Relaxed point defects in RhSnSb (F-43m)

Each is one defect in a periodic cell, named by the atoms that it adds and removes. Nearby atoms may have rearranged, and its site needn't be the most stable one. Unless it was free, the lattice is the bulk crystal's, which may come from another functional.

One interstitial H atom (HRh16Sb16Sn16), relaxed in r2SCAN with the lattice free:
49
Lattice="-6.4032 6.3703 6.4032 -6.4032 -6.3703 6.4032 6.4444 -6.3702 6.4444" pbc="T T T"
Sn -1.575 -1.583 1.598
Rh 0.034 -3.182 3.213
Rh -3.196 -0.023 3.204
Sn -1.539 -4.769 4.829
Sb 1.624 -4.762 4.838
Sn -4.778 -1.626 4.804
Sb -1.557 -1.576 4.817
Sb -4.787 1.596 4.796
Sb -4.689 -4.784 4.893
Sn 4.774 -4.808 4.917
Rh -6.376 -6.336 6.425
Rh -6.378 -0.023 6.386
Rh -3.12 -3.148 6.462
Sb -1.645 1.587 7.937
Sb -4.778 -7.946 8.012
Sb -7.994 -4.762 8.026
Sn -4.753 -4.769 8.043
Sb -1.548 -4.774 8.034
Sn 1.648 -4.791 8.043
Sn -7.984 -1.583 8.007
Sb -4.765 -1.576 8.025
Sn -1.543 -1.575 8.039
Sb -7.959 1.609 7.991
Sn -4.796 1.601 8
Rh -3.139 -6.393 9.625
Rh -6.369 -3.183 9.616
Rh 0.055 -3.186 9.637
Rh -9.561 0.034 9.61
Rh -3.178 0.034 9.623
Sn -4.76 -7.953 11.231
Sb -1.535 -7.994 11.226
Sn -7.985 -4.769 11.19
Sb -4.744 -4.762 11.206
Sn -1.539 -4.791 11.23
Sn -11.195 -1.575 11.194
Sb -7.973 -1.576 11.207
Sn -4.754 -1.583 11.226
Sb -1.534 -1.572 11.225
Rh -6.363 -6.336 12.808
Rh -9.618 -3.148 12.77
Rh -3.105 -3.149 12.796
Rh -6.36 -0.023 12.846
Rh -3.189 -9.52 12.881
Sn -4.665 -4.808 14.356
Sn -7.96 -1.626 14.429
Sb -4.76 -7.942 14.451
Sb -4.759 -1.624 14.45
H -6.349 -5.022 16.04
Rh -6.349 -3.448 16.04
